Relaxed structures: P-6m2 ZrTe(10-10) on I41/amd Mo2N(001)

5 cells of ZrTe(10-10) on 4 of Mo2N(001), with [1-21-6] along [100]; the film is strained by +0.5% and −1.7% in the plane and +0.8% along its normal. The learned potential PET-MAD placed the film on the substrate, for up to three pairs of terminations. DFT then relaxed up to 6 Å on each side of the interface, with the rest of the substrate held and the rest of the film rigid, and the same atoms of each slab alone.

The interface (48 Mo, 24 N, 20 Te and 20 Zr atoms), relaxed in r2SCAN+rVV10:
112
Lattice="8.5105 0 0 0 8.5105 0 0 0 38.4" pbc="T T F"
N 4.229 2.052 7.462
N 8.484 2.052 7.462
N 4.229 6.308 7.462
N 8.484 6.308 7.462
Mo 2.103 2.256 7.757
Mo 6.358 2.256 7.757
Mo 4.241 4.224 7.804
Mo 8.496 4.224 7.804
Mo 2.103 6.511 7.757
Mo 6.358 6.511 7.757
Mo 4.241 8.479 7.804
Mo 8.496 8.479 7.804
Mo 2.104 0.007 9.514
Mo 6.359 0.007 9.514
Mo 2.104 4.263 9.514
Mo 6.359 4.263 9.514
Mo 4.226 2.08 9.631
Mo 8.481 2.08 9.631
Mo 4.226 6.335 9.631
Mo 8.481 6.335 9.631
N 2.089 2.107 9.754
N 6.344 2.107 9.754
N 2.089 6.362 9.754
N 6.344 6.362 9.754
N 2.077 0.001 11.639
Mo 4.221 0.022 11.558
N 6.332 0.001 11.639
Mo 8.477 0.022 11.558
N 2.077 4.256 11.639
Mo 4.221 4.277 11.558
N 6.332 4.256 11.639
Mo 8.477 4.277 11.558
Mo 2.145 2.131 11.824
Mo 6.4 2.131 11.824
Mo 2.145 6.386 11.824
Mo 6.4 6.386 11.824
Mo 4.251 2.127 13.456
Mo 8.509 2.126 13.453
Mo 0.001 6.38 13.462
Mo 4.259 6.381 13.451
N 0.005 0 13.659
N 0.006 4.252 13.654
Mo 2.134 4.251 13.723
N 4.253 4.253 13.661
Mo 6.383 4.255 13.71
Mo 2.135 8.507 13.716
N 4.254 8.505 13.666
Mo 6.38 8.502 13.705
N 0.013 2.113 15.508
N 4.256 2.133 15.514
Mo 6.378 2.137 15.548
N 4.235 6.392 15.502
N 8.501 6.37 15.524
Mo 2.133 2.096 15.641
Mo 2.128 6.416 15.64
Mo 6.379 6.366 15.563
Mo 0.007 0.01 15.8
Mo 8.495 4.242 15.796
Mo 4.288 4.266 15.806
Mo 4.267 8.494 15.815
Mo 6.401 4.222 17.544
Mo 2.123 4.269 17.476
Mo 6.394 8.504 17.505
Mo 4.206 2.129 17.561
N 6.33 2.075 17.573
Mo 8.48 2.172 17.565
Mo 0.039 6.414 17.569
Mo 4.327 6.357 17.576
N 6.448 6.368 17.591
Mo 2.126 8.503 17.564
N 2.086 2.152 17.707
N 2.18 6.365 17.704
Te 3.831 0.961 20.11
Te 0.339 7.791 20.051
Te 7.323 2.726 20.183
Te 2.089 4.367 20.244
Te 5.351 6.098 20.237
Zr 6.354 0.145 21.273
Zr 1.266 1.796 21.346
Zr 4.671 3.476 21.285
Zr 8.026 5.305 21.288
Zr 2.885 6.97 21.359
Te 8.041 0.976 23.498
Te 2.956 2.691 23.507
Te 6.341 4.391 23.486
Te 1.212 6.089 23.515
Te 4.641 7.808 23.499
Zr 2.085 0.136 24.595
Zr 5.497 1.845 24.598
Zr 0.385 3.527 24.598
Zr 3.785 5.252 24.597
Zr 7.182 6.939 24.6
Te 3.784 0.99 26.805
Te 7.189 2.692 26.805
Te 2.082 4.394 26.805
Te 5.487 6.096 26.805
Te 0.38 7.798 26.805
Zr 6.34 0.139 27.925
Zr 1.234 1.841 27.925
Zr 4.638 3.544 27.925
Zr 8.042 5.246 27.925
Zr 2.936 6.948 27.925
Te 8.041 0.997 30.148
Te 2.934 2.699 30.148
Te 6.339 4.401 30.148
Te 1.232 6.103 30.148
Te 4.637 7.805 30.148
Zr 2.085 0.148 30.962
Zr 5.489 1.85 30.962
Zr 0.382 3.552 30.962
Zr 3.787 5.254 30.962
Zr 7.191 6.956 30.962

The strained slab of P-6m2 ZrTe(10-10) alone (20 Te and 20 Zr atoms), relaxed in r2SCAN+rVV10:
40
Lattice="8.5105 0 0 0 8.5105 0 0 0 24" pbc="T T F"
Te 3.719 1.012 6.593
Te 7.123 2.713 6.593
Te 2.016 4.415 6.593
Te 5.421 6.118 6.593
Te 0.315 7.819 6.592
Zr 6.273 0.16 7.827
Zr 1.166 1.862 7.827
Zr 4.569 3.565 7.828
Zr 7.974 5.267 7.827
Zr 2.868 6.969 7.827
Te 7.974 1.011 10
Te 2.868 2.713 10
Te 6.272 4.415 10
Te 1.166 6.117 10
Te 4.57 7.819 10
Zr 2.017 0.16 11.089
Zr 5.421 1.862 11.089
Zr 0.315 3.564 11.089
Zr 3.719 5.266 11.089
Zr 7.123 6.968 11.089
Te 3.719 1.01 13.301
Te 7.123 2.712 13.301
Te 2.017 4.414 13.301
Te 5.421 6.116 13.301
Te 0.315 7.818 13.301
Zr 6.274 0.159 14.422
Zr 1.168 1.861 14.422
Zr 4.572 3.564 14.422
Zr 7.977 5.266 14.422
Zr 2.87 6.968 14.422
Te 7.975 1.017 16.645
Te 2.869 2.719 16.645
Te 6.273 4.421 16.645
Te 1.167 6.123 16.645
Te 4.571 7.825 16.645
Zr 2.019 0.168 17.459
Zr 5.423 1.87 17.459
Zr 0.317 3.572 17.459
Zr 3.721 5.274 17.459
Zr 7.125 6.976 17.459
